Relaxed structures: SrNi2Si2N

In SrNi2Si2N, a fraction x of the Ni atoms was replaced by Zn. Every composition used one cell of 12 atoms with 4 of these sites, and the atoms and the lattice relaxed.

SrNi2Si2N (Fmmm), relaxed in r2SCAN (our DFT code):
{"group": "Fmmm", "cell": {"a": 5.423, "b": 5.425, "c": 11.796}, "sites": [["N", "4b", 0, 0, 0.5], ["Ni", "8f", 0.25, 0.25, 0.25], ["Si", "8i", 0, 0, 0.3535], ["Sr", "4a", 0, 0, 0]]}

SrNi2Si2N (Fmmm), relaxed in PBEsol (our DFT code):
{"group": "Fmmm", "cell": {"a": 5.377, "b": 5.378, "c": 11.834}, "sites": [["N", "4b", 0, 0, 0.5], ["Ni", "8f", 0.25, 0.25, 0.25], ["Si", "8i", 0, 0, 0.3538], ["Sr", "4a", 0, 0, 0]]}

SrNi2Si2N (Fmmm), relaxed in vdW-DF3-opt1 (Quantum ESPRESSO):
{"group": "Fmmm", "cell": {"a": 5.4, "b": 5.403, "c": 11.839}, "sites": [["N", "4b", 0, 0, 0.5], ["Ni", "8f", 0.25, 0.25, 0.25], ["Si", "8i", 0, 0, 0.3534], ["Sr", "4a", 0, 0, 0]]}

SrNi2Si2N (Fmmm), relaxed in HSE06 (our DFT code):
{"group": "Fmmm", "cell": {"a": 5.392, "b": 5.396, "c": 11.825}, "sites": [["N", "4b", 0, 0, 0.5], ["Ni", "8f", 0.25, 0.25, 0.25], ["Si", "8i", 0, 0, 0.3544], ["Sr", "4a", 0, 0, 0]]}

SrNi2Si2N (Fmmm), relaxed in HISS (our DFT code):
{"group": "Fmmm", "cell": {"a": 5.355, "b": 5.363, "c": 11.793}, "sites": [["N", "4b", 0, 0, 0.5], ["Ni", "8f", 0.25, 0.25, 0.25], ["Si", "8i", 0, 0, 0.3549], ["Sr", "4a", 0, 0, 0]]}

Sr2ZnNi3Si4N2 (C222), relaxed in PBEsol (our DFT code):
{"group": "C222", "cell": {"a": 5.464, "b": 11.932, "c": 5.439}, "sites": [["N", "4k", 0.25, 0.25, 0.2445], ["Ni", "2a", 0, 0, 0], ["Ni", "2b", 0, 0.5, 0], ["Ni", "2c", 0, 0.5, 0.5], ["Si", "8l", 0.2365, 0.3944, 0.2343], ["Sr", "4k", 0.25, 0.25, 0.7438], ["Zn", "2d", 0, 0, 0.5]]}

Sr2ZnNi3Si4N2 (C222), relaxed in HSE06 (our DFT code):
{"group": "C222", "cell": {"a": 5.51, "b": 11.916, "c": 5.475}, "sites": [["N", "4k", 0.25, 0.25, 0.2413], ["Ni", "2a", 0, 0, 0], ["Ni", "2b", 0, 0.5, 0], ["Ni", "2c", 0, 0.5, 0.5], ["Si", "8l", 0.2344, 0.3939, 0.2316], ["Sr", "4k", 0.25, 0.25, 0.7422], ["Zn", "2d", 0, 0, 0.5]]}

SrZnNiSi2N (F222), relaxed in r2SCAN (our DFT code):
{"group": "F222", "cell": {"a": 5.541, "b": 5.543, "c": 12.14}, "sites": [["N", "4b", 0, 0, 0.5], ["Ni", "4c", 0.25, 0.25, 0.25], ["Si", "8g", 0, 0, 0.3581], ["Sr", "4a", 0, 0, 0], ["Zn", "4d", 0.25, 0.25, 0.75]]}

SrZnNiSi2N (F222), relaxed in PBEsol (our DFT code):
{"group": "F222", "cell": {"a": 5.497, "b": 5.499, "c": 12.146}, "sites": [["N", "4b", 0, 0, 0.5], ["Ni", "4c", 0.25, 0.25, 0.25], ["Si", "8g", 0, 0, 0.358], ["Sr", "4a", 0, 0, 0], ["Zn", "4d", 0.25, 0.25, 0.75]]}

SrZnNiSi2N (F222), relaxed in vdW-DF3-opt1 (Quantum ESPRESSO):
{"group": "F222", "cell": {"a": 5.514, "b": 5.516, "c": 12.165}, "sites": [["N", "4b", 0, 0, 0.5], ["Ni", "4c", 0.25, 0.25, 0.25], ["Si", "8g", 0, 0, 0.3577], ["Sr", "4a", 0, 0, 0], ["Zn", "4d", 0.25, 0.25, 0.75]]}

SrZnNiSi2N (started in F222), relaxed in HSE06 (our DFT code):
{"group": "I-4m2", "cell": {"a": 3.923, "c": 12.173}, "sites": [["N", "2b", 0, 0, 0.5], ["Ni", "2c", 0, 0.5, 0.25], ["Si", "4e", 0, 0, 0.359], ["Sr", "2a", 0, 0, 0], ["Zn", "2d", 0, 0.5, 0.75]]}

SrZnNiSi2N (F222), relaxed in HISS (our DFT code):
{"group": "F222", "cell": {"a": 5.52, "b": 5.521, "c": 12.122}, "sites": [["N", "4b", 0, 0, 0.5], ["Ni", "4d", 0.25, 0.25, 0.75], ["Si", "8g", 0, 0, 0.3593], ["Sr", "4a", 0, 0, 0], ["Zn", "4c", 0.25, 0.25, 0.25]]}

Sr2Zn3NiSi4N2 (C222), relaxed in PBEsol (our DFT code):
{"group": "C222", "cell": {"a": 5.612, "b": 12.254, "c": 5.573}, "sites": [["N", "4k", 0.25, 0.25, 0.2527], ["Ni", "2c", 0, 0.5, 0.5], ["Si", "8l", 0.2341, 0.3902, 0.2685], ["Sr", "4k", 0.25, 0.25, 0.7581], ["Zn", "2a", 0, 0, 0], ["Zn", "2b", 0, 0.5, 0], ["Zn", "2d", 0, 0, 0.5]]}

Sr2Zn3NiSi4N2 (C222), relaxed in HSE06 (our DFT code):
{"group": "C222", "cell": {"a": 5.677, "b": 12.302, "c": 5.634}, "sites": [["N", "4k", 0.25, 0.25, 0.256], ["Ni", "2c", 0, 0.5, 0.5], ["Si", "8l", 0.2317, 0.389, 0.272], ["Sr", "4k", 0.25, 0.25, 0.7598], ["Zn", "2a", 0, 0, 0], ["Zn", "2b", 0, 0.5, 0], ["Zn", "2d", 0, 0, 0.5]]}

SrZn2Si2N (Fmmm), relaxed in r2SCAN (our DFT code):
{"group": "Fmmm", "cell": {"a": 5.762, "b": 5.766, "c": 12.357}, "sites": [["N", "4b", 0, 0, 0.5], ["Si", "8i", 0, 0, 0.3617], ["Sr", "4a", 0, 0, 0], ["Zn", "8f", 0.25, 0.25, 0.25]]}

SrZn2Si2N (Fmmm), relaxed in PBEsol (our DFT code):
{"group": "Fmmm", "cell": {"a": 5.716, "b": 5.728, "c": 12.325}, "sites": [["N", "4b", 0, 0, 0.5], ["Si", "8i", 0, 0, 0.3613], ["Sr", "4a", 0, 0, 0], ["Zn", "8f", 0.25, 0.25, 0.25]]}

SrZn2Si2N (Fmmm), relaxed in vdW-DF3-opt1 (Quantum ESPRESSO):
{"group": "Fmmm", "cell": {"a": 5.731, "b": 5.743, "c": 12.34}, "sites": [["N", "4b", 0, 0, 0.5], ["Si", "8i", 0, 0, 0.3609], ["Sr", "4a", 0, 0, 0], ["Zn", "8f", 0.25, 0.25, 0.25]]}

SrZn2Si2N (Fmmm), relaxed in HSE06 (our DFT code):
{"group": "Fmmm", "cell": {"a": 5.793, "b": 5.8, "c": 12.448}, "sites": [["N", "4b", 0, 0, 0.5], ["Si", "8i", 0, 0, 0.363], ["Sr", "4a", 0, 0, 0], ["Zn", "8f", 0.25, 0.25, 0.25]]}

SrZn2Si2N (Fmmm), relaxed in HISS (our DFT code):
{"group": "Fmmm", "cell": {"a": 5.758, "b": 5.769, "c": 12.396}, "sites": [["N", "4b", 0, 0, 0.5], ["Si", "8i", 0, 0, 0.3632], ["Sr", "4a", 0, 0, 0], ["Zn", "8f", 0.25, 0.25, 0.25]]}
